Relaxed surfaces of PaCa2N3 (C2/c)

Miller indices refer to the conventional cell with roughly a = 6.1 Å, b = 10.5 Å, c = 6.1 Å, beta = 110.4°. A slab's termination, or an adsorbate's site, needn't be the most stable one. Unless it was free, the lattice is the bulk crystal's, which may come from another functional.

A (131) slab (20 Ca, 30 N and 10 Pa atoms), relaxed in r2SCAN:
60
Lattice="7.7955 0 0 3.195 9.4956 0 0 0 25.6889" pbc="T T F"
Pa 2.785 0.363 7.925
N 0.477 0.846 7.934
Ca 5.869 2.002 7.943
Ca 8.991 3.566 7.908
Ca 4.361 5.175 7.929
N 2.155 6.302 7.941
Ca 7.483 6.713 7.951
N 5.079 7.821 7.964
Pa 10.564 8.318 7.982
N 8.179 9.118 7.98
N 3.419 2.528 8.116
N 6.711 4.373 8.173
N 2.808 0.567 10.143
N 4.397 4.875 10.341
N 10.597 8.33 10.307
Ca 8.181 1.187 10.386
N 5.743 2.224 10.396
Pa 3.496 2.787 10.408
N 1.254 3.536 10.352
Pa 6.699 4.346 10.358
Ca 2.025 5.941 10.362
Ca 5.145 7.515 10.371
Ca 8.249 9.101 10.396
N 7.375 6.547 10.587
N 6.758 4.583 12.696
Ca 2.745 0.392 12.844
Ca 5.863 1.973 12.835
N 3.532 2.772 12.844
Ca 4.32 5.152 12.845
N 5.13 7.52 12.844
Pa 2.829 8.297 12.815
N 8.339 8.814 12.827
Ca 1.201 3.571 12.854
N 9.716 6.226 12.862
Pa 7.43 6.743 12.874
N 8.102 0.961 12.993
N 2.884 8.493 15.102
N 2.668 0.67 15.348
Pa 8.161 1.198 15.331
N 5.81 2.009 15.336
Pa 3.568 2.758 15.281
N 1.322 3.32 15.293
Ca 6.679 4.357 15.303
Ca 2.01 5.939 15.293
Ca 5.115 7.525 15.318
Ca 8.235 9.099 15.327
N 7.458 6.71 15.381
N 4.257 4.978 15.546
N 8.149 1.172 17.516
N 3.645 3.016 17.573
Ca 1.196 3.543 17.746
N 2.08 5.922 17.709
Pa 7.491 6.722 17.707
N 5.18 7.219 17.725
Ca 10.572 8.327 17.738
N 8.105 8.738 17.748
Ca 2.703 0.369 17.76
Ca 5.869 1.978 17.781
N 6.588 4.698 17.755
Pa 4.279 5.181 17.763

A (10-1) slab (20 Ca, 30 N and 10 Pa atoms), relaxed in r2SCAN:
60
Lattice="6.9635 0 0 0 10.4526 0 0 0 26.0047" pbc="T T F"
N 0.629 0.589 7.977
Ca 2.651 2.629 8.013
Ca 6.133 2.598 8.013
N 4.11 4.637 7.977
Pa 2.608 6.112 8.007
Ca 6.1 6.082 8.047
Ca 2.618 9.597 8.047
Pa 6.09 9.567 8.007
N 1.061 7.687 8.065
N 4.542 7.992 8.065
N 4.447 0.795 8.273
N 0.965 4.431 8.273
N 2.512 5.985 10.228
N 5.994 9.694 10.228
Ca 0.874 0.841 10.473
Pa 4.362 0.93 10.504
N 2.628 2.6 10.478
N 6.11 2.626 10.478
Pa 0.88 4.296 10.504
Ca 4.356 4.385 10.473
Ca 0.9 7.843 10.5
Ca 4.382 7.836 10.5
N 6.217 5.971 10.745
N 2.735 9.708 10.745
N 4.276 0.74 12.756
N 0.794 4.486 12.756
Ca 2.634 2.626 13.002
Ca 6.115 2.6 13.002
Ca 2.634 6.087 13.002
Pa 6.115 6.148 13.002
N 0.893 7.839 13.002
N 4.375 7.839 13.002
Pa 2.634 9.531 13.002
Ca 6.115 9.592 13.002
N 0.992 0.74 13.248
N 4.473 4.486 13.248
N 6.014 5.971 15.26
N 2.532 9.708 15.26
Ca 4.393 0.841 15.532
Pa 0.905 0.93 15.5
N 2.64 2.6 15.526
N 6.121 2.626 15.526
Pa 4.387 4.296 15.5
Ca 0.911 4.385 15.532
Ca 0.885 7.836 15.505
Ca 4.367 7.843 15.505
N 2.755 5.985 15.777
N 6.237 9.694 15.777
N 0.82 0.795 17.732
N 4.302 4.431 17.732
N 4.207 7.687 17.94
N 0.725 7.992 17.94
N 4.639 0.589 18.028
Ca 2.616 2.629 17.992
Ca 6.098 2.598 17.992
N 1.157 4.637 18.028
Pa 2.659 6.112 17.998
Ca 6.131 6.082 17.958
Ca 2.649 9.597 17.958
Pa 6.141 9.567 17.998
